Relaxed structures: Fm-3m TiN(100) on R-3m RbLaS2(10-14)

9 cells of TiN(100) on 2 of RbLaS2(10-14), with [01-1] along [1-210]; the film is strained by +1.1% and −4.3% in the plane and +0.7% along its normal. The learned potential PET-MAD placed the film on the substrate, for up to three pairs of terminations. DFT then relaxed up to 6 Å on each side of the interface, with the rest of the substrate held and the rest of the film rigid, and the same atoms of each slab alone.

The interface (12 La, 54 N, 12 Rb, 24 S and 54 Ti atoms), relaxed in r2SCAN+rVV10:
156
Lattice="8.5906 0 0 0 9.0807 0 0 0 43.2" pbc="T T F"
S 0.002 1.538 7.018
S 4.297 1.538 7.018
Rb 2.152 7.984 7.035
Rb 6.447 7.984 7.035
La 2.146 3.347 7.317
La 6.442 3.347 7.317
S 0.001 5.352 7.365
S 4.296 5.352 7.365
S 2.147 3.536 10.106
S 6.442 3.536 10.106
La 4.293 5.535 10.234
La 8.589 5.535 10.234
Rb 0.001 0.945 10.267
Rb 4.296 0.945 10.267
S 2.145 7.466 10.439
S 6.44 7.466 10.439
S 0 5.57 13.157
S 4.295 5.57 13.157
Rb 2.148 2.986 13.362
Rb 6.443 2.986 13.362
La 2.148 7.526 13.362
La 6.443 7.526 13.362
S 0 0.402 13.566
S 4.295 0.402 13.566
S 2.148 7.601 16.273
S 6.443 7.601 16.273
La 0 0.477 16.478
La 4.295 0.477 16.478
Rb 0 5.017 16.478
Rb 4.295 5.017 16.478
S 2.148 2.433 16.682
S 6.443 2.433 16.682
S 4.294 0.548 19.367
S 8.59 0.544 19.387
La 2.145 2.51 19.607
La 6.443 2.51 19.608
Rb 2.144 7.02 19.565
Rb 6.445 7.02 19.565
S 4.294 4.44 19.692
S 8.589 4.447 19.854
Rb 4.293 9.059 22.54
S 2.185 2.588 22.554
S 6.401 2.588 22.553
La 4.293 4.567 22.607
Rb 8.588 9.068 22.59
La 8.589 4.55 22.781
S 2.199 6.46 22.805
S 6.386 6.46 22.805
N 4.289 4.543 25.22
N 4.288 1.495 25.435
N 1.376 4.54 25.397
N 7.2 4.54 25.399
Ti 2.796 6.108 25.422
Ti 5.781 6.109 25.423
N 4.288 7.608 25.445
N 1.41 1.487 25.508
N 7.166 1.487 25.509
Ti 2.805 2.99 25.471
Ti 5.772 2.99 25.473
N 1.404 7.62 25.54
N 7.173 7.62 25.541
Ti 2.838 0.008 25.668
Ti 5.739 0.008 25.669
Ti 8.584 0.01 25.748
Ti 8.583 2.973 25.687
Ti 8.583 6.128 25.683
N 2.864 3.05 27.549
N 5.712 3.05 27.549
Ti 4.288 4.56 27.474
N 2.868 0.008 27.62
N 5.709 0.008 27.62
Ti 4.288 1.559 27.638
N 8.584 3.04 27.625
Ti 1.461 4.551 27.607
Ti 7.116 4.551 27.607
N 2.86 6.05 27.55
N 5.716 6.05 27.551
N 8.584 6.06 27.626
Ti 4.288 7.529 27.633
N 8.584 0.007 27.673
Ti 1.459 1.541 27.693
Ti 7.118 1.541 27.694
Ti 1.466 7.555 27.693
Ti 7.111 7.555 27.693
Ti 2.851 0.008 29.712
Ti 5.725 0.008 29.712
Ti 8.584 0.011 29.745
Ti 2.854 3.044 29.697
Ti 5.722 3.044 29.697
Ti 8.584 3.038 29.713
N 1.427 4.55 29.746
N 4.288 4.549 29.715
N 7.15 4.55 29.747
Ti 2.855 6.054 29.704
Ti 5.722 6.054 29.704
Ti 8.584 6.061 29.711
N 1.429 1.527 29.781
N 4.288 1.527 29.757
N 7.147 1.527 29.781
N 1.428 7.572 29.782
N 4.288 7.572 29.758
N 7.148 7.572 29.782
N 2.857 0.008 31.84
N 5.721 0.008 31.84
N 8.584 0.008 31.84
N 2.857 3.035 31.84
N 5.721 3.035 31.84
N 8.584 3.035 31.84
N 2.857 6.062 31.84
N 5.721 6.062 31.84
N 8.584 6.062 31.84
Ti 1.424 1.523 31.871
Ti 4.288 1.523 31.871
Ti 7.152 1.523 31.871
Ti 1.424 4.55 31.871
Ti 4.288 4.55 31.871
Ti 7.152 4.55 31.871
Ti 1.424 7.577 31.871
Ti 4.288 7.577 31.871
Ti 7.152 7.577 31.871
Ti 2.854 0.007 33.959
Ti 5.718 0.007 33.959
Ti 8.581 0.007 33.959
N 1.424 1.521 33.98
N 4.288 1.521 33.98
N 7.151 1.521 33.98
Ti 2.854 3.034 33.959
Ti 5.718 3.034 33.959
Ti 8.581 3.034 33.959
N 1.424 4.548 33.98
N 4.288 4.548 33.98
N 7.151 4.548 33.98
Ti 2.854 6.061 33.959
Ti 5.718 6.061 33.959
Ti 8.581 6.061 33.959
N 1.424 7.575 33.98
N 4.288 7.575 33.98
N 7.151 7.575 33.98
Ti 1.424 1.52 35.976
Ti 4.288 1.52 35.976
Ti 7.151 1.52 35.976
Ti 1.424 4.547 35.976
Ti 4.288 4.547 35.976
Ti 7.151 4.547 35.976
Ti 1.424 7.574 35.976
Ti 4.288 7.574 35.976
Ti 7.151 7.574 35.976
N 2.857 0.009 36.174
N 5.72 0.009 36.174
N 8.584 0.009 36.174
N 2.857 3.035 36.174
N 5.72 3.035 36.174
N 8.584 3.035 36.174
N 2.857 6.062 36.174
N 5.72 6.062 36.174
N 8.584 6.062 36.174

The strained slab of Fm-3m TiN(100) alone (54 N and 54 Ti atoms), relaxed in r2SCAN+rVV10:
108
Lattice="8.5906 0 0 0 9.0807 0 0 0 24" pbc="T T F"
N 1.423 1.524 6.64
N 4.287 1.524 6.64
N 7.15 1.524 6.64
N 1.423 4.55 6.64
N 4.287 4.55 6.64
N 7.151 4.55 6.64
N 1.424 7.577 6.64
N 4.287 7.577 6.64
N 7.15 7.577 6.64
Ti 2.855 0.01 6.827
Ti 5.719 0.01 6.827
Ti 8.582 0.01 6.827
Ti 2.855 3.037 6.827
Ti 5.719 3.037 6.827
Ti 8.582 3.037 6.827
Ti 2.855 6.064 6.827
Ti 5.719 6.064 6.827
Ti 8.582 6.064 6.827
N 2.855 0.01 8.803
N 5.719 0.01 8.803
N 8.582 0.01 8.803
N 2.855 3.037 8.803
N 5.719 3.037 8.803
N 8.582 3.037 8.803
N 2.855 6.064 8.803
N 5.719 6.064 8.803
N 8.582 6.064 8.803
Ti 1.424 1.524 8.871
Ti 4.287 1.524 8.871
Ti 7.151 1.524 8.871
Ti 1.424 4.551 8.871
Ti 4.287 4.55 8.871
Ti 7.15 4.551 8.871
Ti 1.423 7.577 8.871
Ti 4.287 7.577 8.871
Ti 7.151 7.577 8.871
Ti 2.855 0.01 10.912
Ti 5.719 0.01 10.912
Ti 8.582 0.01 10.912
Ti 2.855 3.037 10.912
Ti 5.719 3.037 10.912
Ti 8.582 3.037 10.912
Ti 2.855 6.064 10.912
Ti 5.719 6.064 10.912
Ti 8.582 6.064 10.912
N 1.423 1.524 10.976
N 4.287 1.524 10.976
N 7.151 1.524 10.976
N 1.423 4.551 10.976
N 4.287 4.551 10.976
N 7.151 4.551 10.976
N 1.423 7.577 10.976
N 4.287 7.577 10.976
N 7.151 7.577 10.976
N 2.856 0.009 13.049
N 5.72 0.009 13.049
N 8.583 0.009 13.049
N 2.856 3.036 13.049
N 5.72 3.036 13.049
N 8.583 3.036 13.049
N 2.856 6.063 13.049
N 5.72 6.063 13.049
N 8.583 6.063 13.049
Ti 1.423 1.524 13.081
Ti 4.287 1.524 13.081
Ti 7.15 1.524 13.081
Ti 1.423 4.551 13.081
Ti 4.287 4.551 13.081
Ti 7.15 4.551 13.081
Ti 1.423 7.578 13.081
Ti 4.287 7.578 13.081
Ti 7.15 7.578 13.081
Ti 2.853 0.008 15.169
Ti 5.717 0.008 15.169
Ti 8.58 0.008 15.169
N 1.423 1.522 15.19
N 4.287 1.522 15.19
N 7.15 1.522 15.19
Ti 2.853 3.035 15.169
Ti 5.717 3.035 15.169
Ti 8.58 3.035 15.169
N 1.423 4.549 15.19
N 4.287 4.549 15.19
N 7.15 4.549 15.19
Ti 2.853 6.062 15.169
Ti 5.717 6.062 15.169
Ti 8.58 6.062 15.169
N 1.423 7.576 15.19
N 4.287 7.576 15.19
N 7.15 7.576 15.19
Ti 1.423 1.521 17.186
Ti 4.287 1.521 17.186
Ti 7.15 1.521 17.186
Ti 1.423 4.548 17.186
Ti 4.287 4.548 17.186
Ti 7.15 4.548 17.186
Ti 1.423 7.575 17.186
Ti 4.287 7.575 17.186
Ti 7.15 7.575 17.186
N 2.855 0.01 17.384
N 5.719 0.01 17.384
N 8.582 0.01 17.384
N 2.855 3.037 17.384
N 5.719 3.037 17.384
N 8.582 3.037 17.384
N 2.855 6.063 17.384
N 5.719 6.063 17.384
N 8.582 6.063 17.384
